Relaxed surfaces of Ti16C5N3 (R-3m)

Miller indices refer to the conventional cell with roughly a = 6.0 Å, c = 29.5 Å. A slab's termination, or an adsorbate's site, needn't be the most stable one. Unless it was free, the lattice is the bulk crystal's, which may come from another functional.

A (10-14) slab (15 C, 9 N and 48 Ti atoms, net moment 4.8 μB), relaxed in r2SCAN with the first 24 atoms held:
72
Lattice="6.0335 0 0 0 12.0859 0 0 0 25.485" pbc="T T F"
Ti 3.017 0.068 11.64
Ti 3.017 2.978 11.635
Ti 3.017 6.14 11.62
Ti 3.017 9.004 11.646
Ti 0 0.072 11.721
C 1.508 1.525 11.678
C 4.525 1.525 11.678
Ti 0 2.982 11.716
Ti 0 6.131 11.71
N 1.508 7.568 11.678
N 4.525 7.568 11.678
Ti 0 8.996 11.737
Ti 1.449 1.519 13.772
Ti 4.585 1.519 13.772
C 0 3.031 13.813
C 0 6.07 13.8
Ti 1.449 7.578 13.761
Ti 4.585 7.578 13.761
N 0 9.074 13.813
C 0 12.078 13.826
Ti 1.449 4.543 13.854
Ti 4.585 4.543 13.854
Ti 1.449 10.57 13.865
Ti 4.585 10.57 13.865
N 1.515 4.573 7.348
N 4.519 4.573 7.348
C 1.498 10.572 7.292
C 4.536 10.572 7.292
Ti 3.017 3.185 7.519
Ti 0 9.132 7.546
Ti 3.017 9.149 7.487
Ti 0 11.98 7.472
Ti 3.017 12 7.47
Ti 0 3.2 7.554
Ti 0 5.983 7.617
Ti 3.017 5.955 7.577
C 3.017 0 9.543
Ti 1.535 4.569 9.527
Ti 4.498 4.569 9.527
Ti 1.539 10.588 9.488
Ti 4.494 10.588 9.488
Ti 1.578 1.525 9.563
Ti 4.456 1.525 9.563
C 3.017 3.065 9.562
N 3.017 6.056 9.601
Ti 1.569 7.566 9.579
Ti 4.464 7.566 9.579
C 3.017 9.083 9.572
Ti 0 3.103 15.926
C 1.522 4.546 15.941
C 4.512 4.546 15.941
Ti 0 5.992 15.924
Ti 0 9.147 15.908
N 1.523 10.569 15.907
N 4.511 10.569 15.907
Ti 0 12.002 15.928
Ti 3.017 3.068 15.998
Ti 3.017 6.029 15.993
Ti 3.017 9.084 15.979
Ti 3.017 12.036 15.977
Ti 1.615 1.488 17.938
Ti 4.419 1.488 17.938
Ti 1.613 10.598 17.945
Ti 4.421 10.598 17.945
Ti 1.602 4.537 18.01
Ti 4.432 4.537 18.01
Ti 1.598 7.575 17.97
Ti 4.435 7.575 17.97
N 3.017 12.082 18.145
C 3.017 2.998 18.189
C 3.017 6.069 18.192
C 3.017 9.094 18.18

A (01-12) slab (15 C, 9 N and 48 Ti atoms, net moment 14.2 μB), relaxed in r2SCAN with the first 24 atoms held:
72
Lattice="6.0335 0 0 0 10.4722 0 0 0 28.2326" pbc="T T F"
Ti 0 1.753 12.331
Ti 3.017 1.816 12.281
Ti 1.568 4.34 12.284
Ti 4.466 4.34 12.284
Ti 3.017 7.007 12.338
Ti 0 7.086 12.293
Ti 1.449 9.557 12.278
Ti 4.585 9.557 12.278
C 1.508 2.629 13.491
C 4.525 2.629 13.491
C 3.017 5.268 13.498
N 1.508 7.865 13.491
N 4.525 7.865 13.491
C 0 10.462 13.484
Ti 0 8.723 14.644
Ti 1.449 0.918 14.698
Ti 4.585 0.918 14.698
Ti 0 3.441 14.701
Ti 3.017 3.505 14.651
Ti 1.568 6.173 14.705
Ti 4.466 6.173 14.705
Ti 3.017 8.644 14.689
C 0 1.76 15.955
N 3.017 6.996 15.955
Ti 0 3.6 7.325
Ti 1.424 6.079 7.339
Ti 4.609 6.079 7.339
Ti 1.584 0.795 7.38
Ti 4.45 0.795 7.38
Ti 3.017 3.482 7.403
Ti 3.017 8.787 7.447
Ti 0 8.756 7.465
C 3.017 1.729 8.546
C 1.505 4.373 8.522
C 4.528 4.373 8.522
C 0 6.993 8.551
N 1.509 9.599 8.583
N 4.525 9.599 8.583
Ti 0 5.24 9.708
Ti 3.017 5.184 9.747
Ti 3.017 10.463 9.729
Ti 1.567 2.665 9.753
Ti 4.467 2.665 9.753
Ti 1.448 7.895 9.787
Ti 4.586 7.895 9.787
Ti 0 10.375 9.776
C 3.017 3.503 11.017
N 0 8.73 11.036
Ti 3.017 0.017 17.223
Ti 0 0.061 17.206
Ti 1.457 2.604 17.211
Ti 4.577 2.604 17.211
Ti 0 5.266 17.205
Ti 3.017 5.33 17.203
Ti 1.552 7.828 17.188
Ti 4.481 7.828 17.188
C 1.51 0.885 18.445
C 4.523 0.885 18.445
C 0 3.524 18.444
N 1.509 6.126 18.407
N 4.524 6.126 18.407
C 3.017 8.737 18.415
Ti 0 1.757 19.541
Ti 3.017 6.995 19.483
Ti 1.402 4.477 19.632
Ti 4.631 4.477 19.632
Ti 0 6.88 19.582
Ti 3.017 1.663 19.674
Ti 1.596 9.657 19.672
Ti 4.437 9.657 19.672
N 0 5.288 20.647
C 3.017 0.017 20.733

A (11-26) slab (20 C, 12 N and 64 Ti atoms, net moment 17.6 μB), relaxed in r2SCAN with the first 38 atoms held:
96
Lattice="10.4504 0 0 3.4835 11.573 0 0 0 24.9905" pbc="T T F"
Ti 3.483 2.066 11.148
Ti 5.225 7.822 11.13
Ti 6.13 10.851 11.143
Ti 8.777 2.103 11.171
Ti 4.389 5.082 11.154
Ti 10.519 7.872 11.161
Ti 11.356 10.789 11.245
Ti 9.614 5.02 11.255
C 4.354 0.282 11.826
C 9.58 0.282 11.826
C 10.45 3.194 11.838
N 6.096 6.068 11.826
N 11.321 6.068 11.826
C 12.192 8.943 11.815
Ti 0.837 1.347 12.408
Ti 2.578 7.117 12.397
Ti 6.062 1.285 12.509
Ti 1.673 4.264 12.492
Ti 6.967 4.315 12.523
Ti 7.803 7.055 12.499
Ti 3.415 10.034 12.481
Ti 8.709 10.071 12.504
N 8.709 5.282 13.113
C 10.45 11.068 13.113
Ti 3.552 0.53 13.745
Ti 8.709 0.493 13.723
Ti 9.614 3.509 13.728
Ti 10.45 6.249 13.704
Ti 5.294 6.299 13.735
Ti 11.356 9.279 13.718
Ti 4.389 3.447 13.83
Ti 6.13 9.217 13.819
C 5.225 1.621 14.412
N 6.096 4.496 14.401
N 11.321 4.496 14.401
C 6.967 7.37 14.389
C 7.838 10.282 14.401
C 13.063 10.282 14.401
Ti 5.306 1.668 7.439
Ti 6.142 4.402 7.453
Ti 7.929 10.139 7.498
Ti 7.126 7.37 7.573
C 7.068 2.629 7.864
N 8.838 8.37 7.914
Ti 3.64 3.668 8.548
Ti 5.38 9.407 8.565
Ti 2.688 0.775 8.686
Ti 7.862 0.908 8.675
Ti 8.668 3.651 8.722
Ti 4.458 6.575 8.721
Ti 10.389 9.344 8.734
Ti 9.578 6.67 8.774
C 9.622 1.857 9.142
C 4.364 1.866 9.249
N 11.36 7.618 9.197
C 5.239 4.745 9.277
N 6.111 7.64 9.302
C 6.97 10.512 9.263
Ti 5.176 0.034 9.903
Ti 10.419 0.099 9.916
Ti 6.123 2.903 9.865
Ti 11.255 2.873 9.922
Ti 6.933 5.817 9.933
Ti 12.992 8.603 9.919
Ti 7.859 8.67 9.886
Ti 12.169 5.908 9.95
C 1.731 1.077 10.503
N 3.472 6.855 10.51
Ti 7.804 5.548 14.919
Ti 9.546 11.346 14.943
Ti 1.738 2.714 15.068
Ti 6.886 2.696 15.143
Ti 2.57 5.534 15.075
Ti 3.463 8.468 15.087
Ti 8.66 8.451 15.111
Ti 4.325 11.296 15.092
N 3.49 3.725 15.673
C 5.236 9.473 15.725
Ti 9.702 1.839 16.237
Ti 10.527 4.713 16.241
Ti 4.417 1.991 16.3
Ti 5.23 4.651 16.263
Ti 11.377 7.628 16.316
Ti 6.186 7.706 16.332
Ti 6.99 10.442 16.327
Ti 12.266 10.524 16.283
N 5.974 2.979 16.809
C 7.796 8.72 16.849
N 11.21 2.959 17.005
C 12.058 5.818 17.044
C 10.355 0.062 17.061
C 12.958 8.732 17.067
Ti 1.633 1.146 17.385
Ti 2.463 3.985 17.416
Ti 3.365 6.875 17.417
Ti 4.229 9.795 17.5

A (0001) slab (10 C, 6 N and 32 Ti atoms, net moment 6.8 μB), relaxed in r2SCAN with the first 24 atoms held:
48
Lattice="6.0335 0 0 -3.0168 5.2252 0 0 0 33.1732" pbc="T T F"
Ti 0 1.673 12.308
Ti -1.568 4.389 12.308
Ti 1.568 4.389 12.308
Ti 3.017 1.742 12.367
N 1.508 0.871 13.5
N 4.525 0.871 13.5
N 3.017 3.483 13.5
Ti 0 0 14.633
Ti 3.017 0.069 14.693
Ti 1.568 2.578 14.693
Ti 4.466 2.578 14.693
C 3.017 1.742 15.947
Ti 1.568 0.905 17.226
Ti 4.466 0.905 17.226
Ti 3.017 3.415 17.226
Ti 0 3.483 17.269
C 3.017 0 18.438
C -1.508 2.613 18.438
C 1.508 2.613 18.438
Ti 3.017 1.742 19.607
Ti 0 1.81 19.65
Ti -1.449 4.32 19.65
Ti 1.449 4.32 19.65
C 0 3.483 20.929
Ti 0 0 7.432
Ti -1.456 2.643 7.382
Ti 1.456 2.643 7.382
Ti 0 5.164 7.382
C 0 1.746 8.556
C -1.505 4.352 8.556
C 1.505 4.352 8.556
Ti 1.452 0.838 9.782
Ti 4.581 0.838 9.782
Ti 0 3.483 9.752
Ti 3.017 3.548 9.782
C 0 0 11.056
Ti 0 0 22.191
Ti -1.457 2.642 22.183
Ti 1.457 2.642 22.183
Ti 0 5.166 22.183
N 0 1.736 23.388
N -1.513 4.357 23.388
N 1.513 4.357 23.388
Ti 0 3.483 24.457
Ti 1.405 0.811 24.584
Ti 4.629 0.811 24.584
Ti 3.017 3.603 24.584
C 0 0 25.681

A (11-26) slab (20 C, 12 N and 64 Ti atoms, net moment 15.7 μB), relaxed in r2SCAN with the first 38 atoms held:
96
Lattice="10.4504 0 0 3.4835 11.573 0 0 0 25.0214" pbc="T T F"
C 4.354 0.282 10.621
C 9.58 0.282 10.621
C 10.45 3.194 10.632
N 6.096 6.068 10.621
N 11.321 6.068 10.621
C 12.192 8.943 10.609
Ti 0.837 1.347 11.202
Ti 2.578 7.117 11.192
Ti 6.062 1.285 11.304
Ti 1.673 4.264 11.286
Ti 6.967 4.315 11.317
Ti 7.803 7.055 11.293
Ti 3.415 10.034 11.276
Ti 8.709 10.071 11.299
N 8.709 5.282 11.908
C 10.45 11.068 11.908
Ti 3.552 0.53 12.54
Ti 8.709 0.493 12.517
Ti 9.614 3.509 12.523
Ti 10.45 6.249 12.499
Ti 5.294 6.299 12.53
Ti 11.356 9.279 12.512
Ti 4.389 3.447 12.624
Ti 6.13 9.217 12.614
C 5.225 1.621 13.206
N 6.096 4.496 13.195
N 11.321 4.496 13.195
C 6.967 7.37 13.184
C 7.838 10.282 13.195
C 13.063 10.282 13.195
Ti 7.803 5.544 13.766
Ti 9.545 11.348 13.776
Ti 1.742 2.742 13.892
Ti 6.898 2.692 13.861
Ti 2.578 5.482 13.868
Ti 3.483 8.498 13.873
Ti 8.64 8.461 13.85
Ti 4.32 11.286 13.878
Ti 2.731 0.78 7.515
Ti 3.594 3.703 7.606
Ti 4.511 6.585 7.604
Ti 10.546 9.271 7.603
Ti 5.33 9.415 7.622
C 4.452 1.839 7.942
C 5.365 4.752 7.974
N 6.22 7.612 8.022
C 7.051 10.508 7.953
N 11.444 7.657 8.091
C 9.618 1.875 8.175
Ti 5.156 0.042 8.721
Ti 10.386 0.133 8.665
Ti 6.044 2.933 8.681
Ti 11.24 2.865 8.693
Ti 6.902 5.857 8.776
Ti 12.176 5.957 8.75
Ti 2.618 8.621 8.78
Ti 7.759 8.732 8.761
C 1.719 1.086 9.287
N 3.488 6.836 9.356
Ti 3.503 2.095 9.926
Ti 8.756 2.122 9.916
Ti 4.402 5.034 9.936
Ti 10.489 7.879 9.93
Ti 6.12 10.847 9.926
Ti 5.242 7.846 9.954
Ti 11.354 10.771 10.031
Ti 9.612 5.015 10.1
N 3.5 3.716 14.5
C 5.235 9.494 14.521
Ti 4.41 1.958 15.094
Ti 5.261 4.651 15.079
Ti 10.503 4.719 15.103
Ti 6.158 7.701 15.099
Ti 11.296 7.658 15.15
Ti 7.001 10.477 15.098
Ti 12.24 10.535 15.115
Ti 9.589 1.947 15.185
C 10.443 0.068 15.781
N 6.052 2.935 15.831
N 11.299 2.967 15.776
C 12.163 5.799 15.767
C 13.059 8.7 15.771
C 7.786 8.724 15.879
Ti 6.94 1.14 16.238
Ti 7.847 3.789 16.303
Ti 2.516 3.972 16.281
Ti 8.745 6.931 16.287
Ti 9.554 9.662 16.333
Ti 4.275 9.811 16.336
Ti 1.591 1.231 16.399
Ti 3.317 6.889 16.491
N 8.506 2.068 17.007
C 10.346 7.941 17.149
Ti 9.462 0.465 17.508
Ti 11.247 6.199 17.561
Ti 12.114 8.912 17.565

A (02-21) slab (20 C, 12 N and 64 Ti atoms, net moment 23.9 μB), relaxed in r2SCAN with the first 43 atoms held:
96
Lattice="6.0335 0 0 -3.0168 19.8283 0 0 0 26.706" pbc="T T F"
C 3.017 4.613 11.254
C -1.508 14.527 11.254
C 1.508 14.527 11.254
Ti -1.568 18.261 11.548
Ti 1.568 18.261 11.548
Ti 0 8.403 11.588
Ti 3.017 8.338 11.651
C 0 11.969 11.902
Ti 0 15.615 12.224
Ti 3.017 15.664 12.159
Ti 1.568 5.741 12.262
Ti 4.466 5.741 12.262
N 1.508 9.455 12.555
N 4.525 9.455 12.555
N 3.017 19.369 12.555
Ti -1.449 13.169 12.848
Ti 1.449 13.169 12.848
Ti 3.017 3.296 12.886
Ti 0 3.246 12.951
C 3.017 6.941 13.208
Ti 3.017 10.507 13.522
Ti 0 10.572 13.459
Ti 1.449 0.649 13.561
Ti 4.585 0.649 13.561
C 1.508 4.383 13.856
C 4.525 4.383 13.856
C 0 14.297 13.856
Ti 1.568 8.117 14.151
Ti 4.466 8.117 14.151
Ti 3.017 18.088 14.19
Ti 0 18.023 14.254
C 0 1.826 14.505
Ti 0 5.471 14.826
Ti 3.017 5.52 14.762
Ti -1.449 15.426 14.864
Ti 1.449 15.426 14.864
N 3.017 9.226 15.157
N -1.508 19.14 15.157
N 1.508 19.14 15.157
Ti 1.449 3.026 15.451
Ti 4.585 3.026 15.451
Ti 0 12.98 15.489
Ti 3.017 12.931 15.553
N 3.017 0.037 7.564
Ti 3.017 3.79 7.824
Ti 0 3.72 7.898
Ti 1.617 1.08 8.35
Ti 4.417 1.08 8.35
C 1.51 4.964 8.59
C 4.523 4.964 8.59
Ti 0 18.578 8.981
Ti 3.017 18.485 9.116
C 3.017 2.295 9.271
Ti 0 5.899 9.626
Ti 3.017 5.912 9.653
Ti -1.583 15.883 9.668
Ti 1.583 15.883 9.668
N -1.506 19.606 9.938
N 1.506 19.606 9.938
Ti 1.544 3.496 10.239
Ti 4.49 3.496 10.239
N 0 9.711 10.172
Ti 3.017 13.479 10.285
Ti 0 13.406 10.379
C 3.017 17.074 10.606
Ti 0 0.841 10.915
Ti 3.017 0.908 10.89
Ti -1.404 10.746 10.952
Ti 1.404 10.746 10.952
C 0 16.615 15.819
Ti 0 0.402 16.009
Ti 3.017 0.359 16.061
Ti -1.563 10.328 16.158
Ti 1.563 10.328 16.158
C 0 4.076 16.529
C -1.508 14.068 16.506
C 1.508 14.068 16.506
Ti -1.43 17.806 16.724
Ti 1.43 17.806 16.724
Ti 0 7.788 16.792
Ti 3.017 7.892 16.759
C 3.017 11.506 17.138
Ti 0 15.204 17.34
Ti 1.417 5.339 17.353
Ti 4.616 5.339 17.353
Ti 3.017 15.121 17.512
N 1.503 8.966 17.696
N 4.53 8.966 17.696
Ti -1.595 12.707 18.111
Ti 1.595 12.707 18.111
C 0 6.318 18.488
Ti 3.017 10.034 18.593
Ti 0 9.966 18.653
C 3.017 13.779 18.934
Ti 1.453 7.582 19.175
Ti 4.581 7.582 19.175

A (10-11) slab (10 C, 6 N and 32 Ti atoms, net moment 8.1 μB), relaxed in r2SCAN with the first 17 atoms held:
48
Lattice="6.0335 0 0 -3.0168 10.0282 0 0 0 25.6462" pbc="T T F"
Ti 0 1.721 11.238
Ti 3.017 1.767 11.16
Ti -1.568 6.819 11.258
Ti 1.568 6.819 11.258
C 3.017 8.223 11.86
Ti 3.017 4.619 12.496
Ti -1.568 9.604 12.466
Ti 1.568 9.604 12.466
Ti 0 4.588 12.571
N 0 0.908 13.15
C -1.508 5.922 13.15
C 1.508 5.922 13.15
Ti 3.017 7.255 13.73
Ti 1.449 2.239 13.835
Ti 4.585 2.239 13.835
Ti 0 7.224 13.805
C 0 3.62 14.441
Ti 3.017 3.777 7.49
Ti 0 3.725 7.586
C -1.507 5.122 7.921
C 1.507 5.122 7.921
Ti 0 6.331 8.648
Ti 1.601 1.334 8.708
Ti 4.432 1.334 8.708
Ti 3.017 6.325 8.69
C 3.017 2.728 9.292
Ti 1.548 4.136 9.889
Ti 4.486 4.136 9.889
Ti 0 9.185 10.007
Ti 3.017 9.171 10.028
N 1.503 0.445 10.562
N 4.531 0.445 10.562
C 3.017 5.469 10.582
Ti 0 0.056 15.062
Ti -1.436 5.057 15.067
Ti 1.436 5.057 15.067
Ti 0 9.993 15.054
N 1.52 1.348 15.703
N 4.514 1.348 15.703
C 0 6.348 15.822
Ti 0 2.631 16.239
Ti -1.431 7.77 16.26
Ti 1.431 7.77 16.26
Ti 3.017 2.554 16.423
C 0 9.029 17.062
Ti 1.62 0.426 17.506
Ti 4.414 0.426 17.506
N 3.017 1.601 18.085

A (10-17) slab (20 C, 12 N and 64 Ti atoms, net moment 8.4 μB), relaxed in r2SCAN with the first 41 atoms held:
96
Lattice="6.0335 0 0 -3.0168 15.6901 0 0 0 29.0979" pbc="T T F"
C 0 8.185 11.881
Ti 1.449 6.73 12.348
Ti 4.585 6.73 12.348
Ti 0 14.483 12.299
Ti 3.017 14.499 12.388
C 0 5.264 12.72
N -1.508 13.109 12.72
N 1.508 13.109 12.72
Ti 1.449 3.797 13.093
Ti 4.585 3.797 13.093
Ti 0 11.719 13.053
Ti 3.017 11.735 13.142
C 0 2.343 13.56
Ti 0 8.681 13.928
Ti 1.449 0.903 14.008
Ti 4.585 0.903 14.008
Ti 3.017 8.706 14.005
C 1.508 7.294 14.365
C 4.525 7.294 14.365
N 3.017 15.139 14.365
Ti 0 5.882 14.725
Ti -1.568 13.685 14.722
Ti 1.568 13.685 14.722
Ti 3.017 5.908 14.802
C 3.017 12.245 15.17
Ti 0 2.853 15.588
Ti -1.568 10.791 15.637
Ti 1.568 10.791 15.637
Ti 3.017 2.869 15.677
N 1.508 1.479 16.009
N 4.525 1.479 16.009
C 3.017 9.324 16.009
Ti 0 0.089 16.342
Ti 3.017 0.105 16.431
Ti 1.568 7.858 16.382
Ti 4.466 7.858 16.382
C 3.017 6.403 16.848
Ti 3.017 12.741 17.217
Ti 1.568 4.963 17.297
Ti 4.466 4.963 17.297
Ti 0 12.767 17.294
Ti 0 0.407 7.539
Ti 3.017 0.405 7.474
C -1.509 14.703 7.709
C 1.509 14.703 7.709
Ti 0 13.409 8.292
Ti 3.017 13.4 8.351
Ti 1.567 2.623 9.05
Ti 4.467 2.623 9.05
Ti 0 10.42 9.217
Ti 3.017 10.459 9.246
C 3.017 1.183 9.398
N -1.501 9.028 9.361
N 1.501 9.028 9.361
Ti -1.469 15.396 9.802
Ti 1.469 15.396 9.802
Ti 0 7.738 9.887
Ti 3.017 7.765 9.903
C 0 13.966 10.297
Ti 0 4.672 10.726
Ti 3.017 4.667 10.655
Ti -1.451 12.516 10.716
Ti 1.451 12.516 10.716
C 1.514 3.273 11.032
C 4.52 3.273 11.032
N 0 11.074 11.139
Ti 3.017 1.836 11.41
Ti 0 1.871 11.493
Ti -1.478 9.621 11.459
Ti 1.478 9.621 11.459
C -1.5 11.355 17.644
C 1.5 11.355 17.644
N 3.017 3.488 17.676
Ti 1.581 2.01 18.017
Ti 4.453 2.01 18.017
Ti 3.017 9.962 18.018
Ti 0 9.952 18.092
C 3.017 0.625 18.564
Ti -1.422 14.819 18.771
Ti 1.422 14.819 18.771
Ti 3.017 6.927 18.885
Ti 0 7.005 18.872
N 1.489 5.529 19.286
N 4.544 5.529 19.286
C 0 13.435 19.373
Ti 3.017 4.185 19.595
Ti -1.418 11.922 19.634
Ti 1.418 11.922 19.634
Ti 0 4.193 19.811
C 0 10.51 20.219
Ti -1.409 9.005 20.387
Ti 1.409 9.005 20.387
N 0 7.647 20.976
Ti 1.388 6.191 21.198
Ti 4.646 6.191 21.198
C 0 4.882 21.64

A (10-11) slab (20 C, 12 N and 64 Ti atoms, net moment 22.8 μB), relaxed in r2SCAN:
96
Lattice="6.0335 0 0 0 20.0565 0 0 0 24.9915" pbc="T T F"
N 3.076 0.161 7.519
Ti 1.687 1.325 8.093
Ti 4.466 1.325 8.093
Ti 0.06 6.628 8.138
Ti 3.076 6.658 8.107
Ti 3.077 16.527 8.122
Ti 0.058 16.607 8.096
Ti 1.457 11.315 8.157
Ti 4.695 11.315 8.157
C 3.076 2.744 8.549
C 0.059 12.741 8.539
Ti 1.615 4.155 9.202
Ti 4.538 4.155 9.202
Ti 1.515 14.142 9.219
Ti 4.636 14.142 9.219
Ti 3.076 19.248 9.214
Ti 0.059 9.197 9.395
Ti 3.076 9.151 9.421
Ti 0.059 19.163 9.406
C 0.06 5.464 9.82
C 3.076 5.47 9.848
C 3.076 15.454 9.833
N 1.571 0.432 9.901
N 4.581 0.432 9.901
C 0.059 15.473 9.857
N 1.572 10.471 9.979
N 4.581 10.471 9.979
Ti 0.059 1.716 10.54
Ti 3.076 1.818 10.541
Ti 1.61 6.775 10.585
Ti 4.543 6.774 10.585
Ti 3.076 11.738 10.606
Ti 0.06 11.84 10.553
Ti 1.527 16.788 10.561
Ti 4.625 16.788 10.562
C 0.059 18.249 11.237
C 3.076 8.222 11.275
Ti 0.06 4.637 11.84
Ti 3.076 4.6 11.799
Ti 0.059 14.625 11.803
Ti 1.527 19.633 11.803
Ti 4.625 19.633 11.803
Ti 1.622 9.606 11.858
Ti 4.531 9.606 11.858
Ti 3.076 14.66 11.864
N 0.059 0.907 12.463
C 1.568 5.922 12.496
C 4.585 5.922 12.496
N 3.076 10.936 12.528
C 1.568 15.95 12.496
C 4.584 15.95 12.496
Ti 1.514 2.238 13.134
Ti 4.639 2.238 13.134
Ti 0.059 17.239 13.128
Ti 0.06 7.243 13.192
Ti 3.076 7.206 13.151
Ti 1.609 12.267 13.188
Ti 4.544 12.267 13.189
Ti 3.076 17.275 13.188
C 0.06 3.621 13.717
C 3.076 13.65 13.754
Ti 3.076 0.003 14.438
Ti 0.06 0.105 14.386
Ti 1.526 5.069 14.406
Ti 4.626 5.069 14.406
Ti 1.608 15.112 14.43
Ti 4.544 15.112 14.43
Ti 0.059 10.026 14.45
Ti 3.076 10.128 14.452
N 1.564 1.373 15.012
N 4.588 1.373 15.012
C 0.06 6.373 15.144
N 1.565 11.411 15.091
N 4.588 11.411 15.091
C 3.076 16.426 15.135
C 3.076 6.379 15.172
C 0.059 16.446 15.159
Ti 3.076 2.647 15.596
Ti 0.06 2.692 15.571
Ti 3.076 12.737 15.585
Ti 1.521 7.688 15.789
Ti 4.631 7.688 15.789
Ti 0.06 12.651 15.777
Ti 1.62 17.758 15.772
Ti 4.532 17.758 15.772
C 0.06 9.1 16.442
C 3.076 19.159 16.453
Ti 1.679 0.528 16.835
Ti 4.474 0.528 16.835
Ti 0.06 5.186 16.885
Ti 3.076 5.216 16.854
Ti 1.449 10.519 16.898
Ti 4.703 10.519 16.898
Ti 3.075 15.293 16.896
Ti 0.06 15.372 16.87
N 0.059 11.682 17.473

A (1 0 -1 10) slab (20 C, 12 N and 64 Ti atoms, net moment 14.4 μB), relaxed in r2SCAN with the first 48 atoms held:
96
Lattice="6.0335 0 0 0 20.0223 0 0 0 28.2263" pbc="T T F"
N 0 8.227 11.875
C 3.017 18.238 11.875
Ti 3.017 1.785 12.505
Ti 1.449 6.852 12.465
Ti 4.585 6.852 12.465
Ti 0 11.786 12.522
Ti 1.568 16.853 12.483
Ti 4.466 16.853 12.483
Ti 0 1.823 12.576
Ti 3.017 11.816 12.607
C 0 5.505 13.144
C 1.508 0.489 13.163
C 4.525 0.489 13.163
N 1.508 10.5 13.163
N 4.525 10.5 13.163
C 3.017 15.495 13.182
Ti 0 9.183 13.72
Ti 1.449 4.147 13.844
Ti 4.585 4.147 13.844
Ti 3.017 9.214 13.805
Ti 0 19.215 13.822
Ti 3.017 19.177 13.751
Ti 1.568 14.148 13.861
Ti 4.466 14.148 13.861
C 0 2.761 14.452
N 3.017 12.773 14.452
Ti 1.568 11.397 15.043
Ti 4.466 11.397 15.043
Ti 1.449 1.376 15.06
Ti 4.585 1.376 15.06
Ti 0 6.33 15.082
Ti 3.017 16.331 15.099
Ti 3.017 6.368 15.154
Ti 0 16.362 15.185
C 1.508 5.034 15.741
C 4.525 5.034 15.741
C 3.017 10.05 15.722
N 1.508 15.045 15.741
N 4.525 15.045 15.741
C 0 0.018 15.76
Ti 0 3.7 16.328
Ti 3.017 13.729 16.297
Ti 3.017 3.738 16.4
Ti 1.568 8.692 16.421
Ti 4.466 8.692 16.421
Ti 0 13.759 16.382
Ti 1.449 18.693 16.439
Ti 4.585 18.693 16.439
Ti 0 12.563 7.489
Ti 3.017 12.573 7.549
C 1.508 11.224 7.946
C 4.526 11.224 7.946
Ti 0 10.045 8.732
Ti 1.451 14.99 8.701
Ti 4.583 14.99 8.701
Ti 3.017 10.04 8.783
C 0 13.632 9.271
Ti 1.472 12.247 9.898
Ti 4.562 12.247 9.898
Ti 0 17.216 9.946
Ti 3.017 17.262 10.027
Ti 0 7.245 10.108
Ti 3.017 7.293 10.15
N 1.502 5.906 10.505
N 4.532 5.906 10.505
C 0 10.93 10.625
C 1.506 15.942 10.564
C 4.528 15.942 10.564
Ti 0 4.722 11.246
Ti 0 14.588 11.162
Ti 3.017 14.654 11.247
Ti 3.017 4.76 11.263
Ti 1.45 9.579 11.278
Ti 4.583 9.579 11.278
Ti 1.553 19.6 11.292
Ti 4.48 19.6 11.292
C 3.017 7.392 17.128
N 0 17.294 17.053
Ti 1.6 5.922 17.614
Ti 4.433 5.922 17.614
Ti 1.409 15.875 17.649
Ti 4.625 15.875 17.649
Ti 0 0.866 17.688
Ti 3.017 0.949 17.654
C 0 14.617 18.154
N 1.528 19.574 18.3
N 4.505 19.574 18.3
C 3.017 4.618 18.411
Ti 1.609 3.156 18.821
Ti 4.425 3.156 18.821
Ti 0 18.285 18.822
Ti 3.017 18.333 19.024
N 3.017 1.915 19.63
Ti 1.631 0.509 20.082
Ti 4.403 0.509 20.082
C 3.017 19.307 20.72
